Relaxed surfaces of KRuO4 (I41/a)

Miller indices refer to the conventional cell with roughly a = 5.6 Å, c = 13.0 Å. A slab's termination, or an adsorbate's site, needn't be the most stable one. Unless it was free, the lattice is the bulk crystal's, which may come from another functional.

A (001) slab with O added as an adsorbate (4 K, 17 O and 4 Ru atoms, net moment 2 μB), relaxed in r2SCAN with the first 16 atoms held:
25
Lattice="5.6523 0 0 -0.0001 5.6524 0 0 0 26.8842" pbc="T T F"
O 1.592 0.674 6.57
O 4.061 2.152 6.57
Ru 2.826 1.413 7.507
K 0 4.239 7.49
O 3.573 0.149 8.426
O 2.08 2.678 8.426
O 0.7 0.136 9.682
O 4.952 2.69 9.682
Ru 0 1.413 10.608
K 2.826 4.239 10.625
O 4.383 0.721 11.548
O 1.269 2.105 11.548
O 4.384 3.547 12.836
O 1.269 4.932 12.836
K 2.826 1.413 13.759
Ru 0 4.239 13.777
O 0.709 2.975 14.717
O 4.934 5.519 14.681
O 3.573 3.028 15.935
O 2.025 5.463 15.861
K 5.553 1.349 16.907
Ru 2.707 4.214 16.854
O 1.042 3.992 17.774
O 3.842 4.998 17.86
O 1.903 2.857 18.003

A (001) slab with O added as an adsorbate (4 K, 17 O and 4 Ru atoms, net moment 2 μB), relaxed in r2SCAN with the first 16 atoms held:
25
Lattice="5.6523 0 0 -0.0001 5.6524 0 0 0 26.8842" pbc="T T F"
O 1.592 0.674 6.57
O 4.061 2.152 6.57
Ru 2.826 1.413 7.507
K 0 4.239 7.49
O 3.573 0.149 8.426
O 2.08 2.678 8.426
O 0.7 0.136 9.682
O 4.952 2.69 9.682
Ru 0 1.413 10.608
K 2.826 4.239 10.625
O 4.383 0.721 11.548
O 1.269 2.105 11.548
O 4.384 3.547 12.836
O 1.269 4.932 12.836
K 2.826 1.413 13.759
Ru 0 4.239 13.777
O 0.661 2.945 14.7
O 4.996 5.54 14.693
O 3.408 2.918 16.138
O 2.265 5.524 16.211
K 0.008 1.422 16.955
Ru 2.867 4.208 17.141
O 4.433 4.869 17.579
O 1.343 3.536 17.678
O 2.957 4.181 19.009

A (001) slab with O added as an adsorbate (4 K, 17 O and 4 Ru atoms), relaxed in r2SCAN with the first 16 atoms held:
25
Lattice="5.6523 0 0 -0.0001 5.6524 0 0 0 26.8842" pbc="T T F"
O 1.592 0.674 6.57
O 4.061 2.152 6.57
Ru 2.826 1.413 7.507
K 0 4.239 7.49
O 3.573 0.149 8.426
O 2.08 2.678 8.426
O 0.7 0.136 9.682
O 4.952 2.69 9.682
Ru 0 1.413 10.608
K 2.826 4.239 10.625
O 4.383 0.721 11.548
O 1.269 2.105 11.548
O 4.384 3.547 12.836
O 1.269 4.932 12.836
K 2.826 1.413 13.759
Ru 0 4.239 13.777
O 4.897 5.496 14.672
O 0.838 3.148 14.886
O 3.515 3.01 15.67
O 1.842 5.566 15.915
Ru 2.227 3.929 16.426
K 5.151 1.284 17.075
O 1.252 3.162 17.625
O 3.473 4.71 17.733
O 4.111 3.829 18.419

A (001) slab with Cl added as an adsorbate (1 Cl, 4 K, 16 O and 4 Ru atoms, net moment 1 μB), relaxed in r2SCAN with the first 16 atoms held:
25
Lattice="5.6523 0 0 -0.0001 5.6524 0 0 0 26.8842" pbc="T T F"
O 1.592 0.674 6.57
O 4.061 2.152 6.57
Ru 2.826 1.413 7.507
K 0 4.239 7.49
O 3.573 0.149 8.426
O 2.08 2.678 8.426
O 0.7 0.136 9.682
O 4.952 2.69 9.682
Ru 0 1.413 10.608
K 2.826 4.239 10.625
O 4.383 0.721 11.548
O 1.269 2.105 11.548
O 4.384 3.547 12.836
O 1.269 4.932 12.836
K 2.826 1.413 13.759
Ru 0 4.239 13.777
O 4.982 5.528 14.692
O 0.624 2.967 14.751
O 2.27 5.343 15.807
O 3.362 2.887 15.984
Ru 3.055 4.303 16.91
K 5.615 1.631 17.348
O 4.624 4.671 17.462
O 2.018 3.738 18.111
Cl 2.709 0.971 18.425

A (001) slab (4 K, 16 O and 4 Ru atoms), relaxed in r2SCAN with the first 16 atoms held:
24
Lattice="5.6523 0 0 -0.0001 5.6524 0 0 0 26.8842" pbc="T T F"
O 1.592 0.674 6.57
O 4.061 2.152 6.57
Ru 2.826 1.413 7.507
K 0 4.239 7.49
O 3.573 0.149 8.426
O 2.08 2.678 8.426
O 0.7 0.136 9.682
O 4.952 2.69 9.682
Ru 0 1.413 10.608
K 2.826 4.239 10.625
O 4.383 0.721 11.548
O 1.269 2.105 11.548
O 4.384 3.547 12.836
O 1.269 4.932 12.836
K 2.826 1.413 13.759
Ru 0 4.239 13.777
O 0.704 2.967 14.706
O 4.951 5.514 14.704
O 3.575 2.974 15.954
O 2.104 5.517 15.969
K 0.011 1.416 16.899
Ru 2.844 4.242 16.881
O 1.61 3.507 17.821
O 4.089 4.968 17.816
